Relaxed structures from a DFT study of the step H* + H* → H2(g) (at the two atoms of one dimer (Ge-H and Ge-H)) on otherwise clean Si(001)-2×1

They can include metastable forms, forms that only their symmetry keeps from distorting, and reference structures, such as a clean host or a free molecule. Many lattices were held, and may come from another functional. Learned potentials proposed many of the starting structures, and made any amorphous part.

A slab (2 Ge, 34 H and 110 Si atoms), relaxed in r2SCAN+rVV10 with the first 64 atoms held:
146
Lattice="15.3748 0 0 0 15.3748 0 0 0 20" pbc="T T F"
H 1.922 0.789 4.75
H 5.766 0.789 4.75
H 9.609 0.789 4.75
H 13.453 0.789 4.75
H 1.922 3.055 4.75
H 5.766 3.055 4.75
H 9.609 3.055 4.75
H 13.453 3.055 4.75
H 1.922 4.633 4.75
H 5.766 4.633 4.75
H 9.609 4.633 4.75
H 13.453 4.633 4.75
H 1.922 6.899 4.75
H 5.766 6.899 4.75
H 9.609 6.899 4.75
H 13.453 6.899 4.75
H 1.922 8.476 4.75
H 5.766 8.476 4.75
H 9.609 8.476 4.75
H 13.453 8.476 4.75
H 1.922 10.742 4.75
H 5.766 10.742 4.75
H 9.609 10.742 4.75
H 13.453 10.742 4.75
H 1.922 12.32 4.75
H 5.766 12.32 4.75
H 9.609 12.32 4.75
H 13.453 12.32 4.75
H 1.922 14.586 4.75
H 5.766 14.586 4.75
H 9.609 14.586 4.75
H 13.453 14.586 4.75
Si 1.922 1.922 5.718
Si 5.766 1.922 5.718
Si 9.609 1.922 5.718
Si 13.453 1.922 5.718
Si 1.922 5.766 5.718
Si 5.766 5.766 5.718
Si 9.609 5.766 5.718
Si 13.453 5.766 5.718
Si 1.922 9.609 5.718
Si 5.766 9.609 5.718
Si 9.609 9.609 5.718
Si 13.453 9.609 5.718
Si 1.922 13.453 5.718
Si 5.766 13.453 5.718
Si 9.609 13.453 5.718
Si 13.453 13.453 5.718
Si 0 1.922 7.077
Si 3.844 1.922 7.077
Si 7.687 1.922 7.077
Si 11.531 1.922 7.077
Si 0 5.766 7.077
Si 3.844 5.766 7.077
Si 7.687 5.766 7.077
Si 11.531 5.766 7.077
Si 0 9.609 7.077
Si 3.844 9.609 7.077
Si 7.687 9.609 7.077
Si 11.531 9.609 7.077
Si 0 13.453 7.077
Si 3.844 13.453 7.077
Si 7.687 13.453 7.077
Si 11.531 13.453 7.077
Si 3.908 0 8.429
Si 7.675 0 8.435
Si 11.597 0 8.429
Si 15.36 0 8.435
Si 3.862 3.843 8.433
Si 7.631 3.844 8.436
Si 11.545 3.842 8.435
Si 15.315 3.841 8.427
Si 3.907 7.687 8.431
Si 7.662 7.687 8.429
Si 11.586 7.687 8.43
Si 15.358 7.687 8.434
Si 3.861 11.532 8.433
Si 7.631 11.531 8.436
Si 11.545 11.533 8.435
Si 15.315 11.533 8.427
Si 1.954 0.001 9.688
Si 9.646 0 9.688
Si 1.892 3.843 9.686
Si 9.585 3.849 9.706
Si 1.952 7.688 9.688
Si 9.627 7.687 9.681
Si 1.892 11.532 9.686
Si 9.585 11.526 9.706
Si 5.794 0 9.886
Si 13.481 0 9.891
Si 5.738 3.843 9.887
Si 13.428 3.834 9.879
Si 5.79 7.687 9.892
Si 13.474 7.688 9.883
Si 5.738 11.531 9.887
Si 13.428 11.541 9.878
Si 1.921 1.923 11.013
Si 9.611 1.917 11.023
Si 1.921 5.764 11.011
Si 9.576 5.778 11.013
Si 1.921 9.611 11.012
Si 9.576 9.597 11.013
Si 1.921 13.453 11.012
Si 9.611 13.457 11.021
Si 5.762 1.92 11.293
Si 13.451 1.921 11.3
Si 5.769 5.759 11.297
Si 13.466 5.756 11.277
Si 5.77 9.615 11.296
Si 13.465 9.619 11.277
Si 5.762 13.455 11.293
Si 13.45 13.454 11.301
Si 3.736 1.817 12.548
Si 0.106 2.029 12.548
Si 7.787 2.012 12.549
Si 0.107 5.653 12.546
Si 7.799 5.684 12.539
Si 11.427 5.781 12.498
Si 3.739 5.871 12.541
Si 3.739 9.505 12.541
Si 11.427 9.594 12.498
Si 0.106 9.719 12.545
Si 7.799 9.691 12.539
Si 0.106 13.346 12.547
Si 7.788 13.361 12.549
Si 3.736 13.56 12.547
Si 11.427 1.796 12.564
Si 11.426 13.579 12.563
Si 0.989 0 13.282
Si 8.681 0 13.292
Si 2.852 3.846 13.282
Si 10.495 3.796 13.278
Si 0.985 7.687 13.276
Si 2.854 11.531 13.28
Si 10.494 11.579 13.278
Ge 8.285 7.687 13.762
Ge 10.773 7.687 13.8
Si 3.213 0.001 14.002
Si 10.907 0 14.033
Si 0.626 3.842 14.008
Si 8.283 3.845 13.971
Si 3.21 7.688 13.993
Si 0.628 11.532 14.004
Si 8.281 11.529 13.973
H 7.778 7.687 15.214
H 11.391 7.688 15.207

A slab (2 Ge, 34 H and 110 Si atoms), relaxed in rev-vdW-DF2 with the first 64 atoms held:
146
Lattice="15.3748 0 0 0 15.3748 0 0 0 20" pbc="T T F"
H 1.922 0.789 4.75
H 5.766 0.789 4.75
H 9.609 0.789 4.75
H 13.453 0.789 4.75
H 1.922 3.055 4.75
H 5.766 3.055 4.75
H 9.609 3.055 4.75
H 13.453 3.055 4.75
H 1.922 4.633 4.75
H 5.766 4.633 4.75
H 9.609 4.633 4.75
H 13.453 4.633 4.75
H 1.922 6.899 4.75
H 5.766 6.899 4.75
H 9.609 6.899 4.75
H 13.453 6.899 4.75
H 1.922 8.476 4.75
H 5.766 8.476 4.75
H 9.609 8.476 4.75
H 13.453 8.476 4.75
H 1.922 10.742 4.75
H 5.766 10.742 4.75
H 9.609 10.742 4.75
H 13.453 10.742 4.75
H 1.922 12.32 4.75
H 5.766 12.32 4.75
H 9.609 12.32 4.75
H 13.453 12.32 4.75
H 1.922 14.586 4.75
H 5.766 14.586 4.75
H 9.609 14.586 4.75
H 13.453 14.586 4.75
Si 1.922 1.922 5.718
Si 5.766 1.922 5.718
Si 9.609 1.922 5.718
Si 13.453 1.922 5.718
Si 1.922 5.766 5.718
Si 5.766 5.766 5.718
Si 9.609 5.766 5.718
Si 13.453 5.766 5.718
Si 1.922 9.609 5.718
Si 5.766 9.609 5.718
Si 9.609 9.609 5.718
Si 13.453 9.609 5.718
Si 1.922 13.453 5.718
Si 5.766 13.453 5.718
Si 9.609 13.453 5.718
Si 13.453 13.453 5.718
Si 0 1.922 7.077
Si 3.844 1.922 7.077
Si 7.687 1.922 7.077
Si 11.531 1.922 7.077
Si 0 5.766 7.077
Si 3.844 5.766 7.077
Si 7.687 5.766 7.077
Si 11.531 5.766 7.077
Si 0 9.609 7.077
Si 3.844 9.609 7.077
Si 7.687 9.609 7.077
Si 11.531 9.609 7.077
Si 0 13.453 7.077
Si 3.844 13.453 7.077
Si 7.687 13.453 7.077
Si 11.531 13.453 7.077
Si 3.908 0 8.442
Si 7.675 0 8.445
Si 11.598 0 8.442
Si 15.359 0 8.446
Si 3.862 3.843 8.444
Si 7.632 3.844 8.449
Si 11.544 3.842 8.446
Si 15.315 3.841 8.439
Si 3.908 7.687 8.444
Si 7.662 7.687 8.44
Si 11.586 7.687 8.442
Si 15.358 7.687 8.446
Si 3.862 11.532 8.444
Si 7.632 11.531 8.449
Si 11.544 11.532 8.446
Si 15.315 11.533 8.44
Si 1.953 0.001 9.712
Si 9.645 0 9.713
Si 1.894 3.843 9.711
Si 9.586 3.849 9.732
Si 1.951 7.688 9.713
Si 9.627 7.688 9.706
Si 1.894 11.532 9.711
Si 9.586 11.525 9.732
Si 5.795 0 9.904
Si 13.482 0 9.91
Si 5.737 3.844 9.906
Si 13.427 3.834 9.897
Si 5.791 7.687 9.913
Si 13.474 7.688 9.902
Si 5.737 11.531 9.905
Si 13.427 11.541 9.897
Si 1.921 1.923 11.049
Si 1.921 5.764 11.048
Si 1.921 9.611 11.049
Si 1.921 13.453 11.048
Si 9.61 1.917 11.059
Si 9.576 5.779 11.051
Si 9.576 9.596 11.052
Si 9.61 13.458 11.057
Si 5.761 1.92 11.318
Si 13.45 1.921 11.326
Si 5.769 5.759 11.324
Si 13.467 5.756 11.303
Si 5.769 9.616 11.324
Si 13.466 9.619 11.303
Si 5.762 13.455 11.318
Si 13.45 13.454 11.327
Si 11.433 5.78 12.543
Si 11.432 9.596 12.544
Si 3.741 1.808 12.591
Si 11.432 1.784 12.608
Si 0.1 2.038 12.591
Si 7.78 2.02 12.593
Si 0.101 5.644 12.59
Si 7.794 5.671 12.584
Si 3.744 5.881 12.586
Si 3.744 9.496 12.586
Si 0.101 9.729 12.59
Si 7.794 9.704 12.584
Si 0.101 13.336 12.591
Si 7.781 13.353 12.591
Si 3.741 13.57 12.591
Si 11.431 13.591 12.607
Si 0.991 0 13.325
Si 8.681 -0.001 13.338
Si 2.851 3.846 13.326
Si 10.488 3.789 13.326
Si 0.985 7.687 13.32
Si 2.853 11.531 13.325
Si 10.486 11.587 13.326
Ge 8.266 7.687 13.816
Ge 10.774 7.688 13.865
Si 3.231 0.001 14.091
Si 10.924 0 14.12
Si 0.609 3.841 14.095
Si 8.259 3.843 14.062
Si 3.225 7.688 14.082
Si 0.611 11.532 14.094
Si 8.258 11.532 14.063
H 7.752 7.686 15.282
H 11.411 7.688 15.28

A slab (2 Ge, 34 H and 110 Si atoms), relaxed in PBEsol with the first 64 atoms held:
146
Lattice="15.3748 0 0 0 15.3748 0 0 0 20" pbc="T T F"
H 1.922 0.789 4.75
H 5.766 0.789 4.75
H 9.609 0.789 4.75
H 13.453 0.789 4.75
H 1.922 3.055 4.75
H 5.766 3.055 4.75
H 9.609 3.055 4.75
H 13.453 3.055 4.75
H 1.922 4.633 4.75
H 5.766 4.633 4.75
H 9.609 4.633 4.75
H 13.453 4.633 4.75
H 1.922 6.899 4.75
H 5.766 6.899 4.75
H 9.609 6.899 4.75
H 13.453 6.899 4.75
H 1.922 8.476 4.75
H 5.766 8.476 4.75
H 9.609 8.476 4.75
H 13.453 8.476 4.75
H 1.922 10.742 4.75
H 5.766 10.742 4.75
H 9.609 10.742 4.75
H 13.453 10.742 4.75
H 1.922 12.32 4.75
H 5.766 12.32 4.75
H 9.609 12.32 4.75
H 13.453 12.32 4.75
H 1.922 14.586 4.75
H 5.766 14.586 4.75
H 9.609 14.586 4.75
H 13.453 14.586 4.75
Si 1.922 1.922 5.718
Si 5.766 1.922 5.718
Si 9.609 1.922 5.718
Si 13.453 1.922 5.718
Si 1.922 5.766 5.718
Si 5.766 5.766 5.718
Si 9.609 5.766 5.718
Si 13.453 5.766 5.718
Si 1.922 9.609 5.718
Si 5.766 9.609 5.718
Si 9.609 9.609 5.718
Si 13.453 9.609 5.718
Si 1.922 13.453 5.718
Si 5.766 13.453 5.718
Si 9.609 13.453 5.718
Si 13.453 13.453 5.718
Si 0 1.922 7.077
Si 3.844 1.922 7.077
Si 7.687 1.922 7.077
Si 11.531 1.922 7.077
Si 0 5.766 7.077
Si 3.844 5.766 7.077
Si 7.687 5.766 7.077
Si 11.531 5.766 7.077
Si 0 9.609 7.077
Si 3.844 9.609 7.077
Si 7.687 9.609 7.077
Si 11.531 9.609 7.077
Si 0 13.453 7.077
Si 3.844 13.453 7.077
Si 7.687 13.453 7.077
Si 11.531 13.453 7.077
Si 3.914 0 8.429
Si 7.675 0 8.434
Si 11.604 0 8.429
Si 15.36 0 8.434
Si 3.862 3.843 8.432
Si 7.627 3.844 8.437
Si 11.543 3.842 8.434
Si 15.31 3.841 8.427
Si 3.913 7.687 8.432
Si 7.661 7.687 8.427
Si 11.591 7.687 8.429
Si 15.358 7.687 8.433
Si 3.862 11.532 8.432
Si 7.627 11.531 8.437
Si 11.544 11.533 8.434
Si 15.31 11.534 8.427
Si 1.957 0.001 9.687
Si 9.648 0 9.686
Si 1.891 3.843 9.684
Si 9.583 3.848 9.707
Si 1.954 7.688 9.687
Si 9.628 7.688 9.677
Si 1.891 11.532 9.685
Si 9.583 11.527 9.707
Si 5.798 0 9.886
Si 13.486 0 9.891
Si 5.735 3.844 9.888
Si 13.424 3.833 9.878
Si 5.794 7.688 9.894
Si 13.478 7.688 9.882
Si 5.735 11.531 9.887
Si 13.424 11.542 9.878
Si 1.921 1.923 11.016
Si 9.61 1.916 11.026
Si 1.921 5.764 11.014
Si 9.577 5.778 11.014
Si 1.921 9.611 11.015
Si 9.577 9.596 11.015
Si 1.921 13.453 11.014
Si 9.61 13.459 11.024
Si 5.761 1.919 11.288
Si 13.45 1.921 11.296
Si 5.771 5.76 11.295
Si 13.469 5.756 11.271
Si 5.772 9.615 11.294
Si 13.468 9.619 11.271
Si 5.761 13.456 11.288
Si 13.45 13.455 11.297
Si 3.738 1.801 12.546
Si 0.102 2.044 12.546
Si 7.782 2.027 12.548
Si 0.104 5.635 12.544
Si 7.8 5.67 12.54
Si 11.432 5.784 12.492
Si 3.741 5.887 12.539
Si 3.743 9.489 12.539
Si 11.431 9.592 12.493
Si 0.104 9.736 12.544
Si 7.8 9.704 12.541
Si 0.103 13.329 12.545
Si 7.783 13.346 12.546
Si 3.738 13.578 12.545
Si 11.43 1.775 12.563
Si 11.429 13.6 12.561
Si 1.005 -0.001 13.233
Si 8.695 -0.001 13.248
Si 2.836 3.846 13.234
Si 10.473 3.786 13.225
Si 0.999 7.686 13.226
Si 2.839 11.531 13.232
Si 10.471 11.59 13.225
Ge 8.282 7.687 13.75
Ge 10.764 7.688 13.794
Si 3.213 0.001 14.028
Si 0.627 3.841 14.034
Si 8.278 3.844 13.997
Si 3.207 7.688 14.017
Si 0.629 11.532 14.031
Si 8.276 11.53 13.999
Si 10.906 0 14.061
H 7.79 7.687 15.216
H 11.38 7.689 15.211
